Relaxed surfaces of Ni2N (P4/mmm)

Miller indices refer to the conventional cell with roughly a = 2.8 Å, c = 3.6 Å. A slab's termination, or an adsorbate's site, needn't be the most stable one. Unless it was free, the lattice is the bulk crystal's, which may come from another functional.

A (110) slab (5 N and 10 Ni atoms), relaxed in r2SCAN:
15
Lattice="3.6278 0 0 0 3.9288 0 0 0 21.8377" pbc="T T F"
N 1.814 0 6.95
Ni 0 0 7.045
Ni 1.814 1.964 7.036
Ni 1.814 0 8.942
Ni 0 1.964 8.948
N 1.814 1.964 8.942
Ni 0 0 10.919
N 1.814 0 10.919
Ni 1.814 1.964 10.919
Ni 1.814 0 12.896
Ni 0 1.964 12.889
N 1.814 1.964 12.896
Ni 0 0 14.792
Ni 1.814 1.964 14.802
N 1.814 0 14.888

A (110) slab with F added as an adsorbate (1 F, 20 N and 40 Ni atoms), relaxed in r2SCAN with the first 36 atoms held:
61
Lattice="0 7.8577 0 -7.2556 -3.9288 0 0 0 21.8377" pbc="T T F"
N -5.442 0 5.7
N -1.814 0 5.7
N -5.442 3.929 5.7
N -1.814 3.929 5.7
Ni -5.442 -1.964 5.786
Ni -3.628 0 5.795
Ni 0 0 5.795
Ni -5.442 1.964 5.786
Ni -1.814 1.964 5.786
Ni -3.628 3.929 5.795
Ni 0 3.929 5.795
Ni -1.814 5.893 5.786
N -5.442 -1.964 7.692
Ni -3.628 -1.964 7.698
Ni -5.442 0 7.692
Ni -1.814 0 7.692
N -5.442 1.964 7.692
Ni -3.628 1.964 7.698
N -1.814 1.964 7.692
Ni 0 1.964 7.698
Ni -5.442 3.929 7.692
Ni -1.814 3.929 7.692
N -1.814 5.893 7.692
Ni 0 5.893 7.698
Ni -5.442 -1.964 9.669
N -5.442 0 9.669
Ni -3.628 0 9.669
N -1.814 0 9.669
Ni 0 0 9.669
Ni -5.442 1.964 9.669
Ni -1.814 1.964 9.669
N -5.442 3.929 9.669
Ni -3.628 3.929 9.669
N -1.814 3.929 9.669
Ni 0 3.929 9.669
Ni -1.814 5.893 9.669
Ni -7.25 -1.964 11.599
Ni -5.423 0 11.639
Ni -1.829 0.002 11.64
Ni -7.251 1.965 11.596
N -1.811 1.965 11.631
Ni -5.423 3.929 11.64
Ni -1.829 3.927 11.64
N -5.434 -1.964 11.65
N -5.441 1.965 11.658
Ni -3.626 1.965 11.667
Ni -3.623 5.893 11.688
N -1.807 5.893 11.75
Ni -7.246 -3.873 13.545
Ni -7.246 -0.054 13.545
Ni -3.624 0.022 13.5
Ni -3.624 3.908 13.499
Ni -5.535 -1.965 13.556
N -5.432 -0.005 13.641
N -1.812 0.044 13.57
Ni -5.532 1.964 13.551
Ni -1.704 1.964 13.567
N -5.432 3.933 13.642
N -1.812 3.884 13.57
Ni -1.626 5.893 13.654
F -1.313 5.893 15.412

A (110) slab with F added as an adsorbate (1 F, 20 N and 40 Ni atoms), relaxed in r2SCAN with the first 36 atoms held:
61
Lattice="0 7.8577 0 -7.2556 -3.9288 0 0 0 21.8377" pbc="T T F"
N -5.442 0 5.7
N -1.814 0 5.7
N -5.442 3.929 5.7
N -1.814 3.929 5.7
Ni -5.442 -1.964 5.786
Ni -3.628 0 5.795
Ni 0 0 5.795
Ni -5.442 1.964 5.786
Ni -1.814 1.964 5.786
Ni -3.628 3.929 5.795
Ni 0 3.929 5.795
Ni -1.814 5.893 5.786
N -5.442 -1.964 7.692
Ni -3.628 -1.964 7.698
Ni -5.442 0 7.692
Ni -1.814 0 7.692
N -5.442 1.964 7.692
Ni -3.628 1.964 7.698
N -1.814 1.964 7.692
Ni 0 1.964 7.698
Ni -5.442 3.929 7.692
Ni -1.814 3.929 7.692
N -1.814 5.893 7.692
Ni 0 5.893 7.698
Ni -5.442 -1.964 9.669
N -5.442 0 9.669
Ni -3.628 0 9.669
N -1.814 0 9.669
Ni 0 0 9.669
Ni -5.442 1.964 9.669
Ni -1.814 1.964 9.669
N -5.442 3.929 9.669
Ni -3.628 3.929 9.669
N -1.814 3.929 9.669
Ni 0 3.929 9.669
Ni -1.814 5.893 9.669
Ni -3.627 -1.964 11.496
Ni -5.477 0.001 11.647
Ni -1.779 0 11.647
N -5.449 1.964 11.63
Ni -3.628 1.964 11.595
N -1.807 1.964 11.631
Ni -5.477 3.928 11.647
Ni -1.779 3.929 11.647
Ni -7.247 -1.964 11.698
N -5.434 -1.964 11.735
N -1.821 5.893 11.734
Ni -0.009 5.894 11.702
Ni -0.002 -0.001 13.494
Ni -3.629 3.735 13.545
Ni -0.001 3.926 13.493
Ni -5.011 -1.964 13.582
N -5.444 0.032 13.613
N -1.815 0.03 13.613
Ni -3.629 0.197 13.551
Ni -5.386 1.964 13.561
Ni -1.872 1.963 13.562
N -5.446 3.895 13.609
N -1.813 3.894 13.61
Ni -2.242 5.893 13.582
F -3.631 5.885 15.052

A (110) slab (20 N and 40 Ni atoms), relaxed in r2SCAN with the first 36 atoms held:
60
Lattice="0 7.8577 0 -7.2556 -3.9288 0 0 0 21.8377" pbc="T T F"
N -5.442 0 5.7
N -1.814 0 5.7
N -5.442 3.929 5.7
N -1.814 3.929 5.7
Ni -5.442 -1.964 5.786
Ni -3.628 0 5.795
Ni 0 0 5.795
Ni -5.442 1.964 5.786
Ni -1.814 1.964 5.786
Ni -3.628 3.929 5.795
Ni 0 3.929 5.795
Ni -1.814 5.893 5.786
N -5.442 -1.964 7.692
Ni -3.628 -1.964 7.698
Ni -5.442 0 7.692
Ni -1.814 0 7.692
N -5.442 1.964 7.692
Ni -3.628 1.964 7.698
N -1.814 1.964 7.692
Ni 0 1.964 7.698
Ni -5.442 3.929 7.692
Ni -1.814 3.929 7.692
N -1.814 5.893 7.692
Ni 0 5.893 7.698
Ni -5.442 -1.964 9.669
N -5.442 0 9.669
Ni -3.628 0 9.669
N -1.814 0 9.669
Ni 0 0 9.669
Ni -5.442 1.964 9.669
Ni -1.814 1.964 9.669
N -5.442 3.929 9.669
Ni -3.628 3.929 9.669
N -1.814 3.929 9.669
Ni 0 3.929 9.669
Ni -1.814 5.893 9.669
N -5.442 -1.964 11.649
Ni -3.628 -1.965 11.599
Ni -5.453 0 11.644
Ni -1.802 0 11.644
N -5.442 1.964 11.647
Ni -3.628 1.964 11.601
N -1.813 1.964 11.647
Ni -5.454 3.928 11.643
Ni -1.802 3.928 11.643
N -1.814 5.893 11.649
Ni 0 1.964 11.681
Ni 0 5.893 11.681
Ni 0 0 13.522
Ni 0 3.929 13.522
Ni -5.337 -1.964 13.557
N -5.444 0 13.633
Ni -3.628 -0.003 13.565
N -1.812 0 13.633
Ni -5.345 1.965 13.555
Ni -1.91 1.965 13.555
N -5.444 3.929 13.632
Ni -3.628 3.934 13.563
N -1.812 3.929 13.632
Ni -1.919 5.894 13.557
